Relaxed structures from a DFT study of the bcc W(110) / 2 atomic planes of rock-salt TiN(001) / bcc W(110) junction

They can include metastable forms and reference structures, such as a clean host or a free molecule. Learned potentials proposed many of the starting structures, and made any amorphous part.

The stack (N24Ti24W144), relaxed in r2SCAN under constraints:
192
Lattice="8.3103 0 0 3.8502 12.8571 0 0 0 38" pbc="T T F"
W 2.014 0.058 6.5
W 7.256 0.915 6.5
W 4.189 1.772 6.5
W 1.121 2.629 6.5
W 6.364 3.486 6.5
W 3.297 4.343 6.5
W 8.54 5.2 6.5
W 5.472 6.058 6.5
W 2.405 6.915 6.5
W 7.648 7.772 6.5
W 4.58 8.629 6.5
W 9.823 9.486 6.5
W 6.756 10.343 6.5
W 3.688 11.2 6.5
W 8.931 12.057 6.5
W 0.48 0.486 8.738
W 5.723 1.343 8.738
W 2.655 2.2 8.738
W 7.898 3.058 8.738
W 4.831 3.915 8.738
W 1.763 4.772 8.738
W 7.006 5.629 8.738
W 3.939 6.486 8.738
W 9.181 7.343 8.738
W 6.114 8.2 8.738
W 3.047 9.057 8.738
W 8.289 9.915 8.738
W 5.222 10.772 8.738
W 10.465 11.629 8.738
W 7.397 12.486 8.738
W 1.122 2.628 10.934
W 1.978 0.042 10.977
W 7.231 0.903 10.957
W 4.172 1.776 10.952
W 6.38 3.48 10.953
W 3.326 4.354 10.953
W 8.574 5.215 10.973
W 5.513 6.063 10.981
W 2.43 6.923 10.995
W 7.672 7.773 11.001
W 4.587 8.637 10.997
W 9.819 9.479 10.996
W 6.733 10.342 11.004
W 3.666 11.194 11
W 8.893 12.053 10.983
W 2.565 2.187 13.112
W 7.985 3.074 13.114
W 0.342 0.476 13.228
W 5.67 1.37 13.189
W 4.884 3.897 13.191
W 1.9 4.782 13.209
W 7.076 5.577 13.207
W 4.033 6.502 13.214
W 9.228 7.311 13.244
W 10.373 11.608 13.219
W 7.331 12.54 13.216
W 6.149 8.195 13.27
W 3.051 9.054 13.26
W 8.255 9.915 13.263
W 5.177 10.803 13.251
W 3.758 2.388 15.339
W 6.768 2.861 15.329
W 1.723 0.218 15.405
W 8.857 5.029 15.379
W 5.284 5.304 15.399
W 9.135 12.834 15.374
W 2.752 6.908 15.475
W 7.504 7.357 15.491
W 4.814 8.792 15.498
W 9.595 9.302 15.502
W 6.89 10.719 15.472
W 3.359 11.179 15.506
Ti 7.407 0.497 17.335
Ti 1.149 2.664 17.304
N 1.232 0.494 17.424
N 3.221 2.645 17.388
N 7.338 2.631 17.368
Ti 3.175 4.819 17.382
N 9.351 4.77 17.43
Ti 5.267 2.561 17.51
Ti 7.256 4.843 17.523
N 5.216 4.851 17.537
Ti 9.224 11.2 17.542
Ti 3.305 0.351 17.58
N 5.351 0.431 17.559
Ti 5.173 6.964 17.641
N 7.273 6.992 17.631
Ti 9.35 6.974 17.635
N 9.335 9.106 17.642
N 11.381 11.223 17.597
N 3.078 6.913 17.662
Ti 3.086 9.028 17.698
Ti 7.205 9.072 17.745
Ti 5.13 11.087 17.712
N 7.165 11.124 17.687
N 5.125 9.022 17.775
N 1.148 2.662 19.428
Ti 1.143 0.598 19.491
N 7.418 0.56 19.515
Ti 7.378 2.613 19.458
Ti 3.187 2.657 19.505
N 3.195 4.772 19.54
N 3.202 0.461 19.605
N 5.249 2.578 19.561
Ti 5.233 4.71 19.568
N 7.311 4.692 19.572
Ti 9.411 4.72 19.562
N 9.232 11.253 19.644
Ti 11.278 11.333 19.622
Ti 5.36 0.484 19.661
Ti 7.327 6.841 19.68
N 9.368 6.834 19.666
Ti 9.317 9.123 19.692
Ti 3.098 6.866 19.821
N 5.232 6.915 19.773
N 3.052 9.04 19.815
N 7.246 9.054 19.835
N 5.041 11.191 19.779
Ti 5.124 9.021 19.899
Ti 7.177 11.188 19.868
W 2.915 0.506 21.697
W 7.694 0.966 21.731
W 4.989 2.383 21.701
W 1.459 2.893 21.704
W 7.08 4.328 21.712
W 3.522 4.777 21.728
W 9.299 6.381 21.804
W 5.726 6.656 21.823
W 4.551 11.467 21.798
W 9.299 11.708 21.829
W 7.815 8.824 21.873
W 10.826 9.297 21.864
W 6.329 1.769 23.94
W 3.223 2.631 23.943
W 8.435 3.49 23.933
W 4.211 0.077 23.984
W 1.096 0.882 23.952
W 5.355 4.374 23.959
W 2.24 5.182 23.989
W 7.508 6.108 23.995
W 4.373 6.903 23.994
W 9.7 7.788 24.011
W 8.914 10.315 24.014
W 5.932 11.209 23.974
W 11.103 12.002 23.987
W 6.599 8.611 24.088
W 3.709 9.498 24.091
W 2.608 0.491 26.203
W 7.85 1.342 26.199
W 4.764 2.206 26.207
W 1.686 3.048 26.206
W 6.912 3.911 26.201
W 3.844 4.762 26.207
W 9.071 5.621 26.221
W 6.01 6.469 26.23
W 2.947 7.33 26.249
W 8.204 8.205 26.25
W 10.411 9.908 26.25
W 7.353 10.782 26.246
W 4.296 11.643 26.225
W 9.541 12.489 26.219
W 5.152 9.057 26.269
W 4.119 0.055 28.464
W 1.051 0.912 28.464
W 6.294 1.769 28.464
W 3.227 2.627 28.464
W 8.47 3.484 28.464
W 5.402 4.341 28.464
W 2.335 5.198 28.464
W 7.578 6.055 28.464
W 4.51 6.912 28.464
W 9.753 7.769 28.464
W 6.686 8.627 28.464
W 3.618 9.484 28.464
W 8.861 10.341 28.464
W 5.794 11.198 28.464
W 11.036 12.055 28.464
W 2.585 0.484 30.702
W 7.828 1.341 30.702
W 4.761 2.198 30.702
W 1.693 3.055 30.702
W 6.936 3.912 30.702
W 3.869 4.769 30.702
W 9.111 5.627 30.702
W 6.044 6.484 30.702
W 2.977 7.341 30.702
W 8.219 8.198 30.702
W 5.152 9.055 30.702
W 10.395 9.912 30.702
W 7.327 10.769 30.702
W 4.26 11.627 30.702
W 9.503 12.484 30.702

The stack (N24Ti24W144), relaxed in r2SCAN under constraints:
192
Lattice="8.3103 0 0 3.8502 12.8571 0 0 0 38" pbc="T T F"
W 6.425 0.21 6.5
W 3.357 1.067 6.5
W 8.6 1.924 6.5
W 5.533 2.781 6.5
W 2.465 3.638 6.5
W 7.708 4.496 6.5
W 4.641 5.353 6.5
W 9.884 6.21 6.5
W 6.816 7.067 6.5
W 3.749 7.924 6.5
W 8.992 8.781 6.5
W 5.924 9.638 6.5
W 11.167 10.496 6.5
W 8.1 11.353 6.5
W 5.032 12.21 6.5
W 4.891 0.638 8.738
W 1.824 1.496 8.738
W 7.067 2.353 8.738
W 3.999 3.21 8.738
W 9.242 4.067 8.738
W 6.175 4.924 8.738
W 3.107 5.781 8.738
W 8.35 6.638 8.738
W 5.283 7.496 8.738
W 10.525 8.353 8.738
W 7.458 9.21 8.738
W 4.391 10.067 8.738
W 9.633 10.924 8.738
W 6.566 11.781 8.738
W 11.809 12.638 8.738
W 3.359 1.066 10.937
W 6.41 0.219 10.954
W 8.617 1.921 10.956
W 5.561 2.793 10.956
W 2.5 3.65 10.975
W 7.747 4.5 10.985
W 4.666 5.357 11
W 9.909 6.207 10.999
W 6.823 7.071 10.997
W 3.746 7.913 10.993
W 8.97 8.78 10.998
W 5.9 9.63 10.997
W 11.129 10.492 10.98
W 8.065 11.34 10.975
W 5.006 12.199 10.954
W 4.807 0.63 13.119
W 1.911 1.513 13.12
W 7.123 2.347 13.198
W 4.132 3.22 13.224
W 9.316 4.017 13.22
W 6.271 4.937 13.23
W 3.157 5.74 13.249
W 7.41 9.241 13.239
W 4.295 10.045 13.21
W 9.567 10.981 13.204
W 6.424 11.773 13.218
W 11.755 12.677 13.188
W 8.386 6.636 13.256
W 5.283 7.48 13.262
W 10.495 8.349 13.253
W 0.715 1.303 15.345
W 5.998 0.865 15.354
W 2.793 3.444 15.416
W 7.49 3.691 15.447
W 9.124 9.172 15.434
W 11.387 11.282 15.359
W 7.804 11.543 15.377
W 4.995 5.317 15.522
W 9.701 5.738 15.49
W 7.041 7.193 15.485
W 3.509 7.69 15.499
W 5.597 9.611 15.47
Ti 5.213 11.807 17.296
N 1.292 1.068 17.419
Ti 3.383 1.106 17.406
N 5.474 1.079 17.411
N 7.324 11.802 17.41
Ti 7.533 1.063 17.525
N 3.287 3.214 17.504
Ti 5.399 3.234 17.508
Ti 3.172 9.622 17.513
Ti 9.398 11.661 17.51
N 11.459 11.723 17.512
Ti 1.202 3.261 17.567
N 7.451 3.266 17.603
Ti 7.4 5.378 17.641
N 9.489 5.414 17.633
N 3.237 7.53 17.648
Ti 9.409 7.495 17.646
Ti 7.336 9.504 17.615
N 5.292 9.648 17.564
N 9.393 9.564 17.598
N 5.291 5.332 17.715
Ti 3.242 5.404 17.707
N 7.332 7.439 17.714
Ti 5.297 7.462 17.7
Ti 5.473 1.008 19.501
N 3.424 1.08 19.494
N 5.234 11.831 19.494
Ti 7.268 11.807 19.508
Ti 1.315 1.035 19.567
N 7.536 0.999 19.575
N 1.264 3.146 19.606
Ti 7.513 3.151 19.641
N 7.273 9.622 19.644
N 3.172 9.705 19.61
Ti 5.23 9.766 19.593
N 9.329 11.739 19.561
Ti 11.466 11.774 19.562
Ti 3.316 3.178 19.7
N 5.428 3.198 19.704
Ti 9.492 5.35 19.683
N 9.416 7.547 19.696
Ti 3.168 7.608 19.698
Ti 9.394 9.647 19.695
N 3.241 5.334 19.797
Ti 5.332 5.306 19.802
N 7.424 5.344 19.789
N 5.241 7.468 19.799
Ti 7.352 7.463 19.912
W 7.325 0.675 21.718
W 3.72 1.096 21.686
W 6.969 9.659 21.738
W 9.056 11.579 21.709
W 5.524 12.076 21.723
W 1.225 2.721 21.761
W 5.922 2.968 21.793
W 4.762 7.726 21.831
W 9.488 7.987 21.849
W 3.441 10.098 21.774
W 8 5.11 21.863
W 2.717 5.547 21.854
W 7.283 11.79 23.946
W 5.559 0.672 23.959
W 2.444 1.476 23.978
W 7.71 2.396 23.988
W 4.583 3.192 23.984
W 1.592 4.066 24.01
W 9.121 6.593 24.02
W 6.142 7.497 23.99
W 2.999 8.288 24.003
W 8.271 9.225 23.998
W 5.156 10.028 23.969
W 10.381 10.921 23.955
W 4.18 12.633 23.952
W 6.804 4.899 24.088
W 3.909 5.782 24.089
W 7.117 0.205 26.209
W 4.049 1.055 26.207
W 0.969 1.912 26.222
W 6.216 2.762 26.232
W 4.501 7.929 26.233
W 9.747 8.777 26.228
W 6.666 9.639 26.211
W 3.596 10.489 26.21
W 8.82 11.356 26.214
W 5.743 12.198 26.21
W 3.154 3.619 26.252
W 8.408 4.491 26.252
W 5.356 5.346 26.271
W 2.305 6.193 26.253
W 7.56 7.07 26.254
W 5.608 0.631 28.469
W 2.541 1.488 28.469
W 7.784 2.345 28.469
W 4.716 3.202 28.469
W 1.649 4.059 28.469
W 6.892 4.916 28.469
W 3.824 5.773 28.469
W 9.067 6.631 28.469
W 6 7.488 28.469
W 2.932 8.345 28.469
W 8.175 9.202 28.469
W 5.108 10.059 28.469
W 10.351 10.916 28.469
W 7.283 11.773 28.469
W 4.216 12.631 28.469
W 7.142 0.202 30.707
W 4.075 1.059 30.707
W 1.007 1.916 30.707
W 6.25 2.773 30.707
W 3.183 3.631 30.707
W 8.425 4.488 30.707
W 5.358 5.345 30.707
W 2.291 6.202 30.707
W 7.533 7.059 30.707
W 4.466 7.916 30.707
W 9.709 8.773 30.707
W 6.641 9.631 30.707
W 3.574 10.488 30.707
W 8.817 11.345 30.707
W 5.749 12.202 30.707

The stack (N24Ti24W144), relaxed in r2SCAN under constraints:
192
Lattice="8.3103 0 0 3.8502 12.8571 0 0 0 38" pbc="T T F"
W 7.133 0.646 6.5
W 4.066 1.503 6.5
W 0.999 2.36 6.5
W 6.241 3.217 6.5
W 3.174 4.075 6.5
W 8.417 4.932 6.5
W 5.349 5.789 6.5
W 2.282 6.646 6.5
W 7.525 7.503 6.5
W 4.457 8.36 6.5
W 9.7 9.217 6.5
W 6.633 10.075 6.5
W 3.565 10.932 6.5
W 8.808 11.789 6.5
W 5.741 12.646 6.5
W 0.357 0.217 8.738
W 5.6 1.075 8.738
W 2.532 1.932 8.738
W 7.775 2.789 8.738
W 4.708 3.646 8.738
W 1.64 4.503 8.738
W 6.883 5.36 8.738
W 3.816 6.217 8.738
W 9.059 7.075 8.738
W 5.991 7.932 8.738
W 2.924 8.789 8.738
W 8.167 9.646 8.738
W 5.099 10.503 8.738
W 10.342 11.36 8.738
W 7.275 12.217 8.738
W 8.808 11.788 10.948
W 7.159 0.652 10.955
W 4.097 1.508 10.972
W 1.035 2.359 10.974
W 6.265 3.223 10.991
W 3.198 4.073 10.988
W 8.421 4.944 10.987
W 5.345 5.786 10.992
W 2.259 6.651 10.994
W 7.5 7.503 11
W 4.421 8.359 10.988
W 9.669 9.209 10.979
W 6.608 10.064 10.961
W 3.548 10.936 10.962
W 5.752 12.632 10.96
W 10.259 11.352 13.137
W 7.342 12.22 13.147
W 0.405 0.175 13.206
W 5.731 1.083 13.214
W 2.594 1.873 13.197
W 7.871 2.806 13.194
W 4.751 3.609 13.226
W 1.671 4.503 13.228
W 6.88 5.372 13.244
W 3.776 6.215 13.244
W 9.013 7.123 13.245
W 5.892 7.919 13.234
W 2.857 8.845 13.226
W 8.044 9.641 13.23
W 5.053 10.502 13.21
W 4.338 1.285 15.366
W 0.768 1.563 15.367
W 6.564 3.213 15.433
W 3.013 3.65 15.424
W 8.661 5.125 15.442
W 9.408 9.424 15.442
W 11.453 11.503 15.414
W 6.125 11.958 15.382
W 5.115 5.635 15.473
W 2.465 7.089 15.453
W 7.196 7.538 15.504
W 4.669 9.175 15.46
Ti 6.966 1.085 17.33
N 4.826 1.059 17.421
Ti 8.758 11.806 17.38
N 10.908 11.779 17.441
N 0.698 1.117 17.529
Ti 2.734 1.092 17.544
Ti 4.801 3.25 17.549
N 6.865 3.195 17.532
Ti 9.015 3.247 17.479
Ti 6.778 9.641 17.495
N 8.931 9.645 17.466
N 6.687 11.758 17.487
N 2.761 3.274 17.569
Ti 6.904 5.338 17.578
N 8.96 5.311 17.618
Ti 2.751 5.378 17.631
N 4.853 5.401 17.605
Ti 8.996 7.393 17.643
N 6.925 7.509 17.613
N 2.727 7.438 17.709
Ti 4.782 7.497 17.657
Ti 11.018 9.511 17.681
N 4.747 9.574 17.733
Ti 4.657 11.678 17.67
Ti 4.881 1.041 19.549
N 6.936 1.1 19.497
Ti 8.856 9.716 19.536
N 8.766 11.821 19.473
Ti 10.805 11.884 19.525
N 2.738 1.029 19.593
Ti 0.666 1.145 19.563
N 4.81 3.137 19.601
Ti 2.759 3.2 19.628
Ti 6.911 3.159 19.575
N 9.013 3.227 19.588
N 6.902 5.264 19.637
N 2.798 5.343 19.674
Ti 4.861 5.288 19.657
Ti 8.958 5.29 19.726
Ti 6.929 7.446 19.662
N 8.964 7.42 19.677
N 6.826 9.638 19.719
N 4.582 11.75 19.74
Ti 6.734 11.754 19.711
N 4.837 7.479 19.785
Ti 4.755 9.589 19.826
N 10.915 9.616 19.765
Ti 2.697 7.453 19.876
W 2.467 1 21.702
W 4.548 2.903 21.733
W 8.844 12.22 21.746
W 7.198 1.449 21.753
W 9.311 3.413 21.764
W 6.65 4.888 21.782
W 3.098 5.325 21.772
W 8.894 6.975 21.839
W 5.325 7.253 21.84
W 7.388 9.437 21.824
W 10.37 9.892 21.792
W 4.105 11.971 21.764
W 3.771 0.618 23.972
W 0.65 1.415 23.961
W 5.886 2.323 23.961
W 2.783 3.166 23.962
W 7.991 4.035 23.978
W 4.912 4.929 23.98
W 1.792 5.732 24.012
W 7.068 6.665 24.009
W 3.932 7.455 23.991
W 9.258 8.363 24
W 8.46 10.893 23.996
W 5.469 11.754 23.976
W 10.656 12.55 23.98
W 6.171 9.175 24.059
W 3.254 10.044 24.069
W 5.242 0.179 26.218
W 2.162 1.035 26.206
W 7.404 1.887 26.212
W 4.318 2.752 26.214
W 1.242 3.594 26.219
W 6.465 4.465 26.218
W 3.398 5.315 26.215
W 8.627 6.179 26.232
W 5.565 7.03 26.234
W 7.76 8.763 26.246
W 9.964 10.459 26.244
W 6.905 11.331 26.245
W 3.844 12.186 26.227
W 2.503 7.885 26.251
W 4.705 9.606 26.258
W 3.672 0.607 28.468
W 0.604 1.464 28.468
W 5.847 2.321 28.468
W 2.78 3.179 28.468
W 8.023 4.036 28.468
W 4.955 4.893 28.468
W 1.888 5.75 28.468
W 7.131 6.607 28.468
W 4.063 7.464 28.468
W 9.306 8.321 28.468
W 6.239 9.179 28.468
W 3.171 10.036 28.468
W 8.414 10.893 28.468
W 5.347 11.75 28.468
W 10.589 12.607 28.468
W 5.206 0.179 30.706
W 2.138 1.036 30.706
W 7.381 1.893 30.706
W 4.313 2.75 30.706
W 1.246 3.607 30.706
W 6.489 4.464 30.706
W 3.421 5.321 30.706
W 8.664 6.179 30.706
W 5.597 7.036 30.706
W 2.529 7.893 30.706
W 7.772 8.75 30.706
W 4.705 9.607 30.706
W 9.948 10.464 30.706
W 6.88 11.321 30.706
W 3.813 12.179 30.706

The stack (N24Ti24W145), relaxed in r2SCAN under constraints:
193
Lattice="8.3103 0 0 3.8502 12.8571 0 0 0 38" pbc="T T F"
W 6.425 0.21 6.5
W 3.357 1.067 6.5
W 8.6 1.924 6.5
W 5.533 2.781 6.5
W 2.465 3.638 6.5
W 7.708 4.496 6.5
W 4.641 5.353 6.5
W 9.884 6.21 6.5
W 6.816 7.067 6.5
W 3.749 7.924 6.5
W 8.992 8.781 6.5
W 5.924 9.638 6.5
W 11.167 10.496 6.5
W 8.1 11.353 6.5
W 5.032 12.21 6.5
W 4.891 0.638 8.738
W 1.824 1.496 8.738
W 7.067 2.353 8.738
W 3.999 3.21 8.738
W 9.242 4.067 8.738
W 6.175 4.924 8.738
W 3.107 5.781 8.738
W 8.35 6.638 8.738
W 5.283 7.496 8.738
W 10.525 8.353 8.738
W 7.458 9.21 8.738
W 4.391 10.067 8.738
W 9.633 10.924 8.738
W 6.566 11.781 8.738
W 11.809 12.638 8.738
W 8.972 8.773 10.919
W 5.932 9.622 10.909
W 11.157 10.518 10.908
W 8.119 11.368 10.928
W 6.448 0.232 10.992
W 3.371 1.089 10.999
W 8.612 1.92 11.032
W 5.539 2.787 11.032
W 2.466 3.634 11.029
W 7.7 4.488 11.024
W 4.628 5.353 11.031
W 9.87 6.186 10.987
W 6.789 7.046 10.984
W 3.74 7.897 10.952
W 5.041 12.24 10.959
W 4.389 10.071 12.983
W 10.449 8.398 13.099
W 7.441 9.215 13.096
W 9.649 10.924 13.108
W 6.645 11.75 13.127
W 8.336 6.685 13.212
W 4.905 0.598 13.255
W 1.888 1.458 13.312
W 7.06 2.293 13.31
W 4.04 3.251 13.315
W 9.213 4.014 13.293
W 6.193 4.984 13.314
W 3.041 5.808 13.287
W 5.202 7.536 13.306
W 11.877 12.6 13.308
W 3.063 10.086 15.172
W 5.71 10.08 15.185
W 10.483 7.345 15.448
W 6.82 7.556 15.442
W 8.505 10.123 15.466
W 10.288 12.638 15.494
W 6.606 12.774 15.516
W 8.696 1.746 15.577
W 2.445 3.622 15.611
W 6.582 3.624 15.645
W 4.513 5.516 15.553
W 8.621 5.452 15.595
W 4.571 1.814 15.652
N 4.392 10.094 17.06
Ti 4.453 7.986 17.193
Ti 4.347 12.195 17.238
N 4.475 5.771 17.645
Ti 8.573 7.845 17.569
N 6.522 7.863 17.551
N 10.66 7.889 17.555
N 8.536 10.101 17.581
Ti 10.539 10.101 17.553
Ti 6.533 10.199 17.595
N 10.546 12.298 17.62
N 8.719 1.524 17.677
Ti 6.533 5.711 17.721
N 8.622 5.732 17.724
Ti 2.409 5.755 17.663
N 6.409 12.286 17.706
Ti 8.475 12.333 17.724
Ti 2.492 1.529 17.79
Ti 6.635 1.571 17.826
N 2.437 3.646 17.75
N 6.586 3.639 17.838
Ti 8.651 3.651 17.821
N 4.565 1.566 17.878
Ti 4.521 3.633 17.874
N 4.456 8.024 19.548
N 8.552 7.918 19.648
Ti 2.405 7.968 19.612
Ti 6.474 7.978 19.621
N 10.647 10.029 19.623
N 4.366 12.145 19.602
Ti 0.435 1.337 19.729
N 2.394 5.887 19.72
Ti 4.44 5.954 19.695
Ti 8.57 10.014 19.663
N 6.504 10.108 19.663
Ti 10.645 12.132 19.697
Ti 2.377 3.737 19.821
N 8.647 3.726 19.831
N 6.489 5.8 19.751
Ti 8.626 5.851 19.798
Ti 4.4 10.087 19.754
N 8.544 12.238 19.827
N 2.473 1.508 19.9
N 6.687 1.508 19.903
N 4.47 3.659 19.929
Ti 6.391 12.227 19.924
Ti 4.563 1.504 19.969
Ti 6.605 3.665 19.975
W 6.186 5.834 21.836
W 8.273 7.744 21.815
W 4.738 8.243 21.829
W 10.383 9.679 21.813
W 6.809 10.118 21.806
W 7.233 1.288 21.933
W 3.98 3.925 21.944
W 2.649 6.282 21.855
W 4.298 11.738 21.884
W 9.015 12.003 21.88
W 1.894 1.697 21.956
W 8.699 4.212 21.957
W 3.397 8.823 24.046
W 0.808 0.258 24.105
W 8.338 2.79 24.109
W 5.36 3.69 24.093
W 2.218 4.487 24.108
W 7.483 5.42 24.106
W 4.369 6.221 24.073
W 9.598 7.113 24.053
W 6.498 7.976 24.051
W 8.63 9.72 24.061
W 5.514 10.522 24.081
W 10.779 11.445 24.08
W 7.649 12.247 24.071
W 6.023 1.092 24.178
W 3.117 1.979 24.176
W 7.623 0.685 26.347
W 1.52 2.385 26.348
W 3.716 4.12 26.333
W 8.962 4.971 26.327
W 5.881 5.831 26.311
W 2.812 6.684 26.31
W 8.037 7.549 26.314
W 4.96 8.391 26.31
W 10.184 9.256 26.306
W 7.118 10.107 26.305
W 4.036 10.963 26.319
W 9.282 11.813 26.327
W 6.222 12.67 26.345
W 4.573 1.538 26.361
W 6.777 3.262 26.352
W 0.864 0.252 28.566
W 6.107 1.109 28.566
W 3.039 1.966 28.566
W 8.282 2.824 28.566
W 5.215 3.681 28.566
W 2.147 4.538 28.566
W 7.39 5.395 28.566
W 4.323 6.252 28.566
W 9.566 7.109 28.566
W 6.498 7.966 28.566
W 3.431 8.824 28.566
W 8.674 9.681 28.566
W 5.606 10.538 28.566
W 10.849 11.395 28.566
W 7.782 12.252 28.566
W 7.641 0.681 30.805
W 4.573 1.538 30.805
W 1.506 2.395 30.805
W 6.749 3.252 30.805
W 3.681 4.109 30.805
W 8.924 4.966 30.805
W 5.857 5.824 30.805
W 2.789 6.681 30.805
W 8.032 7.538 30.805
W 4.965 8.395 30.805
W 10.207 9.252 30.805
W 7.14 10.109 30.805
W 4.073 10.966 30.805
W 9.315 11.824 30.805
W 6.248 12.681 30.805

The stack (N24Ti24W144), relaxed in r2SCAN under constraints:
192
Lattice="8.3103 0 0 3.8502 12.8571 0 0 0 38" pbc="T T F"
W 2.014 0.058 6.5
W 7.256 0.915 6.5
W 4.189 1.772 6.5
W 1.121 2.629 6.5
W 6.364 3.486 6.5
W 3.297 4.343 6.5
W 8.54 5.2 6.5
W 5.472 6.058 6.5
W 2.405 6.915 6.5
W 7.648 7.772 6.5
W 4.58 8.629 6.5
W 9.823 9.486 6.5
W 6.756 10.343 6.5
W 3.688 11.2 6.5
W 8.931 12.057 6.5
W 0.48 0.486 8.738
W 5.723 1.343 8.738
W 2.655 2.2 8.738
W 7.898 3.058 8.738
W 4.831 3.915 8.738
W 1.763 4.772 8.738
W 7.006 5.629 8.738
W 3.939 6.486 8.738
W 9.181 7.343 8.738
W 6.114 8.2 8.738
W 3.047 9.057 8.738
W 8.289 9.915 8.738
W 5.222 10.772 8.738
W 10.465 11.629 8.738
W 7.397 12.486 8.738
W 2.021 0.059 10.927
W 7.251 0.944 10.916
W 3.693 11.173 10.913
W 8.923 12.06 10.924
W 4.21 1.775 10.977
W 1.133 2.657 10.973
W 6.377 3.49 11.01
W 3.305 4.348 11.009
W 8.545 5.196 11.026
W 5.472 6.057 11.023
W 2.399 6.915 11.027
W 7.639 7.766 11.002
W 4.565 8.624 11.007
W 9.812 9.458 10.967
W 6.735 10.343 10.972
W 0.454 0.486 13.012
W 10.492 11.632 13.004
W 5.804 1.294 13.232
W 2.676 2.142 13.188
W 8.272 9.983 13.172
W 5.137 10.822 13.222
W 7.399 12.492 13.167
W 7.957 3.026 13.301
W 4.809 3.838 13.276
W 1.814 4.774 13.302
W 6.988 5.574 13.27
W 3.961 6.538 13.281
W 9.132 7.336 13.288
W 6.137 8.283 13.257
W 2.977 9.085 13.29
W 1.396 0.605 15.321
W 9.561 11.554 15.311
W 4.526 8.803 15.448
W 6.59 11.129 15.42
W 4.359 1.028 15.451
W 2.515 3.286 15.547
W 6.413 3.326 15.478
W 8.417 8.826 15.511
W 8.582 5.088 15.568
W 4.413 5.155 15.615
W 2.342 7.021 15.573
W 6.487 6.958 15.59
N 0.438 0.71 17.28
Ti 4.355 11.436 17.334
N 10.512 11.438 17.258
Ti 6.615 0.724 17.358
Ti 8.701 2.824 17.443
Ti 10.555 9.305 17.424
N 6.595 2.886 17.522
N 4.328 9.257 17.482
N 6.385 11.349 17.541
Ti 8.381 11.337 17.528
Ti 2.553 0.833 17.58
N 4.56 0.804 17.557
Ti 6.407 9.18 17.631
N 8.481 9.237 17.631
N 2.449 2.912 17.719
Ti 4.502 2.963 17.73
N 8.606 5 17.659
N 2.308 7.138 17.669
Ti 8.524 7.129 17.727
Ti 2.384 5.006 17.786
N 4.444 5.04 17.842
Ti 6.508 5.042 17.799
Ti 4.4 7.091 17.795
N 6.463 7.093 17.782
N 6.669 0.652 19.475
N 4.314 11.485 19.46
Ti 10.547 11.453 19.472
Ti 4.615 0.639 19.587
Ti 0.417 0.695 19.586
N 2.548 0.733 19.63
Ti 6.673 2.728 19.607
N 8.7 2.778 19.59
Ti 4.285 9.412 19.569
N 10.564 9.382 19.566
Ti 6.356 11.443 19.596
N 8.426 11.401 19.589
Ti 8.62 4.877 19.699
Ti 2.247 7.273 19.714
N 6.346 9.273 19.67
Ti 8.509 9.326 19.711
N 4.582 2.872 19.802
N 8.523 7.213 19.754
Ti 2.421 2.858 19.885
N 2.354 5.003 19.87
Ti 4.441 5.009 19.933
N 6.559 4.99 19.871
N 4.338 7.161 19.853
Ti 6.487 7.157 19.923
W 6.402 0.285 21.73
W 2.846 0.745 21.746
W 4.608 11.724 21.732
W 8.614 2.349 21.81
W 5.062 2.614 21.817
W 6.061 9.324 21.753
W 10.834 9.786 21.756
W 8.143 11.199 21.752
W 7.113 4.746 21.885
W 1.774 5.229 21.903
W 3.841 7.436 21.859
W 8.592 7.718 21.888
W 4.664 0.346 23.98
W 1.543 1.155 24.006
W 6.814 2.078 24.008
W 3.679 2.876 24.003
W 9.004 3.75 24.04
W 8.212 6.28 24.041
W 5.236 7.18 24.012
W 10.404 7.974 24.03
W 7.358 8.909 24.032
W 4.244 9.714 23.988
W 9.48 10.594 23.973
W 6.372 11.463 23.975
W 11.585 12.316 23.956
W 5.898 4.58 24.115
W 3.004 5.469 24.11
W 3.147 0.736 26.231
W 8.374 1.592 26.244
W 5.759 9.32 26.236
W 11.003 10.172 26.231
W 7.917 11.037 26.238
W 4.839 11.88 26.233
W 10.065 12.741 26.227
W 5.311 2.44 26.253
W 2.252 3.3 26.271
W 7.504 4.173 26.276
W 4.453 5.027 26.294
W 9.711 5.876 26.277
W 6.654 6.752 26.276
W 3.596 7.611 26.257
W 8.841 8.46 26.252
W 4.703 0.311 28.492
W 1.635 1.168 28.492
W 6.878 2.025 28.492
W 3.811 2.882 28.492
W 9.053 3.739 28.492
W 5.986 4.597 28.492
W 2.919 5.454 28.492
W 8.161 6.311 28.492
W 5.094 7.168 28.492
W 10.337 8.025 28.492
W 7.269 8.882 28.492
W 4.202 9.739 28.492
W 9.445 10.597 28.492
W 6.377 11.454 28.492
W 11.62 12.311 28.492
W 3.169 0.739 30.73
W 8.412 1.597 30.73
W 5.344 2.454 30.73
W 2.277 3.311 30.73
W 7.52 4.168 30.73
W 4.452 5.025 30.73
W 9.695 5.882 30.73
W 6.628 6.739 30.73
W 3.56 7.597 30.73
W 8.803 8.454 30.73
W 5.736 9.311 30.73
W 10.979 10.168 30.73
W 7.911 11.025 30.73
W 4.844 11.882 30.73
W 10.087 12.739 30.73
